Relaxed structures: Fm-3m ZrC(100) on Pbam Bi2Al4O9(010)

12 cells of ZrC(100) on 3 of Bi2Al4O9(010), with [010] along [101]; the film is strained by +2.4% and −3.6% in the plane and +0.4% along its normal. The learned potential PET-MAD placed the film on the substrate, for up to three pairs of terminations. DFT then relaxed up to 6 Å on each side of the interface, with the rest of the substrate held and the rest of the film rigid, and the same atoms of each slab alone.

The interface (60 Al, 30 Bi, 60 C, 135 O and 60 Zr atoms), relaxed in r2SCAN+rVV10:
345
Lattice="5.6766 7.6954 0 -11.3532 7.6954 0 0 0 48" pbc="T T F"
Bi -0.104 1.95 7.367
Bi -5.781 9.645 7.367
Bi -0.104 9.645 7.367
O -4.005 2.85 7.614
O 1.671 2.85 7.614
O -4.005 10.545 7.614
O -1.239 3.17 8.541
O -6.915 10.865 8.541
O -1.239 10.865 8.541
Al -2.858 2.616 8.899
Al -8.535 10.312 8.899
Al -2.858 10.312 8.899
O 0.07 0.734 9.124
O -5.607 8.429 9.124
O 0.07 8.429 9.124
O -8.466 8.524 9.187
O -2.789 8.524 9.187
O 2.887 8.524 9.187
Al -9.864 7.62 10.053
Al -7.089 7.638 10.061
Al -4.187 7.62 10.053
Al -1.412 7.638 10.061
Al 1.49 7.62 10.053
Al 4.265 7.638 10.061
O -3.326 3.442 10.369
O 2.351 3.442 10.369
O -8.489 6.432 10.43
O -2.812 6.432 10.43
O 2.864 6.432 10.43
O -3.326 11.138 10.369
O -5.65 6.534 10.514
O 0.027 6.534 10.514
O -5.65 14.229 10.514
Bi 0.128 2.687 11.256
Al -2.91 4.877 11.271
Al 2.767 4.877 11.271
Bi -5.549 10.382 11.256
Bi 0.128 10.382 11.256
Al -2.91 12.573 11.271
O -9.907 8.617 11.607
O -7.085 8.629 11.599
O -4.23 8.617 11.607
O -1.408 8.629 11.599
O 1.446 8.617 11.607
O 4.269 8.629 11.599
O -1.446 4.781 12.297
O -7.122 12.477 12.297
O -1.446 12.477 12.297
O -4.291 4.856 12.388
O 1.386 4.856 12.388
O -4.29 12.552 12.388
Bi -5.738 6.415 12.656
Bi -0.061 6.415 12.656
Al -8.485 8.847 12.682
Al -2.809 8.847 12.682
Al 2.868 8.847 12.682
Bi -5.738 14.111 12.656
O -2.846 2.782 13.309
O -8.523 10.477 13.309
O -2.846 10.477 13.309
O 0 2.746 13.443
O -5.677 10.442 13.443
O 0 10.442 13.443
Al -4.199 3.848 13.998
Al -1.477 3.848 13.998
Al 1.477 3.848 13.998
O -8.515 7.695 13.998
O -2.838 7.695 13.998
O 2.838 7.695 13.998
Al -7.154 11.543 13.998
Al -4.199 11.543 13.998
Al -1.477 11.543 13.998
O -5.677 4.949 14.552
O 0 4.949 14.552
O -5.677 12.645 14.552
O -2.838 4.905 14.703
O 2.838 4.905 14.703
O -2.838 12.601 14.703
Bi 0 1.285 15.335
Al -8.515 6.551 15.311
Al -2.838 6.551 15.311
Al 2.838 6.551 15.311
Bi -5.677 8.98 15.335
Bi 0 8.98 15.335
O -1.421 2.874 15.668
O 1.421 2.874 15.668
O -7.098 10.569 15.668
O -4.256 10.569 15.668
O -1.421 10.569 15.668
O 1.421 10.569 15.668
O -7.098 6.722 16.378
O -4.256 6.722 16.378
O -1.421 6.722 16.378
O 1.421 6.722 16.378
O 4.256 6.722 16.378
O -4.256 14.417 16.378
Al -2.838 2.703 16.735
Bi -5.677 5.132 16.711
Bi 0 5.132 16.711
Al -8.515 10.398 16.735
Al -2.838 10.398 16.735
Bi -5.677 12.828 16.711
O -8.515 8.753 17.343
O -2.838 8.753 17.343
O 2.838 8.753 17.343
O 0 1.102 17.494
O -5.677 8.797 17.494
O 0 8.797 17.494
O -2.838 3.848 18.048
O 2.838 3.848 18.048
Al -9.876 7.695 18.048
Al -7.154 7.695 18.048
Al -4.199 7.695 18.048
Al -1.477 7.695 18.048
Al 1.477 7.695 18.048
Al 4.199 7.695 18.048
O -2.838 11.543 18.048
O -5.677 6.594 18.603
O 0 6.594 18.603
O -5.677 14.289 18.603
O -8.515 6.638 18.754
O -2.838 6.638 18.754
O 2.838 6.638 18.754
Bi 0 2.563 19.386
Al -2.838 4.992 19.362
Al 2.838 4.992 19.362
Bi -5.677 10.259 19.386
Bi 0 10.259 19.386
Al -2.838 12.688 19.362
O -1.421 0.974 19.718
O -9.932 8.669 19.718
O -7.098 8.669 19.718
O -4.256 8.669 19.718
O -1.421 8.669 19.718
O 1.421 8.669 19.718
O -7.098 4.821 20.429
O -4.256 4.821 20.429
O -1.421 4.821 20.429
O 1.421 4.821 20.429
O -7.098 12.517 20.429
O -4.256 12.517 20.429
Bi -5.677 6.411 20.762
Bi 0 6.411 20.762
Al -8.515 8.84 20.786
Al -2.838 8.84 20.786
Al 2.838 8.84 20.786
Bi -5.677 14.106 20.762
O -2.838 2.79 21.393
O -8.515 10.486 21.393
O -2.838 10.486 21.393
O 0 2.746 21.545
O -5.677 10.442 21.545
O 0 10.442 21.545
Al -4.199 3.848 22.099
Al -1.477 3.848 22.099
Al 1.477 3.848 22.099
O -8.515 7.695 22.099
O -2.838 7.695 22.099
O 2.838 7.695 22.099
Al -7.154 11.543 22.099
Al -4.199 11.543 22.099
Al -1.477 11.543 22.099
O -5.674 4.931 22.698
O -0.023 4.941 22.671
O -5.661 12.634 22.654
O -2.839 4.899 22.791
O 2.834 4.903 22.785
O -2.832 12.585 22.787
Al -8.504 6.522 23.372
Al -2.842 6.535 23.385
Al 2.827 6.538 23.379
Bi -5.735 9.007 23.439
Bi 0.077 1.304 23.457
Bi -0.009 9.056 23.593
O -1.409 2.795 23.7
O -4.259 10.507 23.713
O 1.449 2.937 23.846
O -7.117 10.603 23.797
O -4.231 2.94 23.878
O -1.458 10.663 23.924
O -9.926 6.73 24.39
O -1.431 6.766 24.442
O 4.237 6.753 24.415
O -7.116 6.681 24.497
O -4.226 6.702 24.512
O 1.432 6.751 24.458
Al -2.73 2.767 24.877
Bi -5.669 5.034 24.856
Bi -0.065 5.021 24.856
Al -2.972 10.518 24.936
Bi -5.658 12.703 24.865
Al -8.484 10.566 24.978
O -5.676 8.838 25.591
O -8.506 8.895 25.58
O -0.002 1.109 25.659
O 0.008 8.788 25.746
O -2.85 8.906 25.694
O 2.844 8.869 25.659
O -2.248 4.175 25.806
Al -9.897 7.69 25.919
O -3.548 11.862 25.943
Al 1.471 7.636 26.038
Al 4.226 7.647 25.97
Al -7.13 7.726 26.017
Al -4.229 7.711 26.05
Al -1.456 7.674 26.027
O 3.01 4.081 26.248
O -5.644 14.278 26.588
O -0.019 6.595 26.683
O -2.813 6.796 26.948
O -8.545 6.867 26.872
O -5.685 6.861 26.877
O 2.86 6.806 27.007
Al -2.726 5.005 27.267
Al -3.019 12.834 27.323
O -1.45 12.133 27.549
O -4.323 4.396 27.556
Al 2.958 5.109 27.699
Bi -5.712 5.489 28.532
O -1.659 4.753 28.66
O 1.556 4.751 28.818
Bi -0.091 6.104 28.897
O -6.989 12.881 28.886
O -3.882 13.088 28.884
Bi -5.521 14.459 28.852
Zr -6.784 12.601 31.14
Zr -3.409 13.254 31.132
Zr -1.993 3.703 31.16
Zr 1.358 4.307 31.153
C -5.333 14.534 31.228
C -0.1 2.38 31.252
C -3.897 4.949 31.294
C -0.546 5.596 31.283
C 2.728 6.286 31.337
C -7.685 7.5 31.265
C -4.361 8.143 31.292
C -1.06 8.798 31.301
Zr -6.256 9.428 31.344
C 2.265 9.461 31.278
Zr -2.955 10.071 31.332
C -8.152 10.683 31.281
C -4.871 11.299 31.297
C -1.519 11.992 31.26
Zr -5.773 6.243 31.405
Zr -2.483 6.897 31.382
Zr 0.878 7.571 31.413
Zr 4.126 8.186 31.394
Zr -9.549 8.816 31.358
Zr 0.368 10.729 31.356
Zr -0.104 2.412 33.603
C -1.983 3.683 33.57
C 1.32 4.313 33.59
Zr -3.875 4.949 33.628
Zr -0.561 5.574 33.608
C -5.79 6.235 33.629
Zr 2.742 6.21 33.619
C -2.468 6.875 33.592
Zr -7.691 7.504 33.631
C 0.847 7.53 33.623
C 4.16 8.17 33.593
C -9.571 8.792 33.578
Zr -1.051 8.81 33.645
C -6.26 9.435 33.598
Zr 2.276 9.47 33.646
C -2.944 10.089 33.592
Zr -8.148 10.741 33.609
C 0.372 10.73 33.592
Zr -4.845 11.383 33.596
Zr -1.545 12.014 33.621
C -6.733 12.645 33.602
C -3.431 13.281 33.586
Zr -5.307 14.541 33.614
Zr -4.37 8.166 33.651
C -0.106 2.39 35.972
Zr -1.998 3.673 35.972
Zr 1.314 4.314 35.972
C -3.89 4.955 35.972
C -0.579 5.596 35.972
Zr -5.782 6.238 35.972
C 2.733 6.238 35.972
Zr -2.471 6.879 35.972
C -7.674 7.52 35.972
Zr 0.841 7.52 35.972
C -4.363 8.162 35.972
Zr 4.152 8.162 35.972
Zr -9.567 8.803 35.972
C -1.052 8.803 35.972
Zr -6.255 9.444 35.972
C 2.26 9.444 35.972
Zr -2.944 10.085 35.972
C -8.148 10.727 35.972
Zr 0.368 10.727 35.972
C -4.836 11.368 35.972
C -1.525 12.009 35.972
Zr -6.728 12.651 35.972
Zr -3.417 13.292 35.972
C -5.309 14.575 35.972
Zr -0.107 2.392 38.298
C -2.001 3.67 38.337
C 1.31 4.311 38.337
Zr -3.891 4.957 38.298
Zr -0.58 5.599 38.298
C -5.786 6.235 38.337
Zr 2.732 6.24 38.298
C -2.474 6.876 38.337
Zr -7.675 7.522 38.298
C 0.837 7.517 38.337
Zr -4.364 8.164 38.298
C 4.148 8.159 38.337
C -9.57 8.8 38.337
Zr -1.053 8.805 38.298
C -6.259 9.441 38.337
Zr 2.259 9.446 38.298
C -2.947 10.082 38.337
Zr -8.149 10.729 38.298
C 0.364 10.724 38.337
Zr -4.837 11.37 38.298
Zr -1.526 12.011 38.298
C -6.732 12.648 38.337
C -3.421 13.289 38.337
Zr -5.31 14.577 38.298
Zr -2 3.672 40.598
Zr 1.311 4.313 40.598
Zr -5.785 6.237 40.598
Zr -2.473 6.878 40.598
Zr 0.838 7.519 40.598
Zr 4.149 8.161 40.598
Zr -9.569 8.802 40.598
Zr -6.258 9.443 40.598
Zr -2.946 10.085 40.598
Zr 0.365 10.726 40.598
Zr -6.731 12.65 40.598
Zr -3.419 13.291 40.598
C -0.107 2.387 40.677
C -3.892 4.952 40.677
C -0.58 5.593 40.677
C 2.731 6.235 40.677
C -7.676 7.517 40.677
C -4.365 8.159 40.677
C -1.053 8.8 40.677
C 2.258 9.441 40.677
C -8.149 10.724 40.677
C -4.838 11.365 40.677
C -1.526 12.006 40.677
C -5.311 14.572 40.677

The strained slab of Fm-3m ZrC(100) alone (60 C and 60 Zr atoms), relaxed in r2SCAN+rVV10:
120
Lattice="5.6766 7.6954 0 -11.3532 7.6954 0 0 0 23.04" pbc="T T F"
C -0.11 2.435 6.824
C -3.894 5 6.824
C -0.583 5.642 6.824
C 2.729 6.283 6.824
C -7.679 7.566 6.824
C -4.367 8.207 6.824
C -1.056 8.848 6.824
C 2.255 9.489 6.824
C -8.152 10.772 6.824
C -4.84 11.413 6.824
C -1.529 12.055 6.824
C -5.313 14.62 6.824
Zr -2.002 3.72 6.886
Zr 1.309 4.361 6.886
Zr -5.786 6.285 6.886
Zr -2.475 6.926 6.886
Zr 0.836 7.567 6.886
Zr 4.148 8.209 6.886
Zr -9.571 8.85 6.886
Zr -6.259 9.491 6.886
Zr -2.948 10.133 6.886
Zr 0.363 10.774 6.886
Zr -6.733 12.698 6.886
Zr -3.421 13.339 6.886
C -2.002 3.719 9.141
C 1.309 4.361 9.141
C -5.787 6.284 9.141
C -2.475 6.926 9.141
C 0.836 7.567 9.14
C 4.147 8.208 9.14
C -9.571 8.85 9.141
C -6.26 9.491 9.141
C -2.948 10.132 9.141
C 0.363 10.774 9.14
C -6.733 12.697 9.141
C -3.421 13.339 9.141
Zr -0.109 2.438 9.181
Zr -3.894 5.003 9.181
Zr -0.583 5.644 9.181
Zr 2.729 6.285 9.181
Zr -7.678 7.568 9.181
Zr -4.367 8.209 9.181
Zr -1.056 8.851 9.181
Zr 2.256 9.492 9.181
Zr -8.151 10.774 9.181
Zr -4.84 11.416 9.181
Zr -1.529 12.057 9.181
Zr -5.313 14.622 9.181
C -0.11 2.438 11.521
Zr -2.002 3.72 11.521
Zr 1.31 4.361 11.521
C -3.894 5.003 11.521
C -0.583 5.644 11.521
Zr -5.786 6.285 11.521
C 2.729 6.285 11.521
Zr -2.475 6.926 11.521
C -7.678 7.568 11.521
Zr 0.837 7.568 11.521
C -4.367 8.209 11.521
Zr 4.148 8.209 11.521
Zr -9.571 8.85 11.521
C -1.056 8.85 11.521
Zr -6.259 9.492 11.521
C 2.256 9.492 11.521
Zr -2.948 10.133 11.521
C -8.151 10.774 11.521
Zr 0.364 10.774 11.521
C -4.84 11.415 11.521
C -1.529 12.057 11.521
Zr -6.732 12.698 11.521
Zr -3.421 13.339 11.521
C -5.313 14.622 11.521
Zr -0.111 2.44 13.846
Zr -3.895 5.005 13.846
Zr -0.584 5.646 13.846
Zr 2.728 6.287 13.846
Zr -7.679 7.57 13.846
Zr -4.368 8.211 13.846
Zr -1.057 8.852 13.846
Zr 2.255 9.494 13.846
Zr -8.152 10.776 13.846
Zr -4.841 11.418 13.846
Zr -1.53 12.059 13.846
Zr -5.314 14.624 13.846
C -2.005 3.717 13.886
C 1.306 4.358 13.886
C -5.79 6.282 13.886
C -2.478 6.923 13.886
C 0.833 7.565 13.886
C 4.144 8.206 13.886
C -9.574 8.847 13.886
C -6.263 9.489 13.886
C -2.951 10.13 13.886
C 0.36 10.771 13.886
C -6.736 12.695 13.886
C -3.424 13.336 13.886
Zr -2.004 3.719 16.147
Zr 1.307 4.361 16.147
Zr -5.788 6.284 16.147
Zr -2.477 6.926 16.147
Zr 0.834 7.567 16.147
Zr 4.146 8.208 16.147
Zr -9.573 8.85 16.147
Zr -6.262 9.491 16.147
Zr -2.95 10.132 16.147
Zr 0.361 10.773 16.147
Zr -6.735 12.697 16.147
Zr -3.423 13.338 16.147
C -0.111 2.434 16.225
C -3.896 5 16.225
C -0.584 5.641 16.225
C 2.727 6.282 16.225
C -7.68 7.565 16.225
C -4.369 8.206 16.225
C -1.057 8.847 16.225
C 2.254 9.489 16.225
C -8.153 10.771 16.225
C -4.842 11.412 16.225
C -1.53 12.054 16.225
C -5.315 14.619 16.225
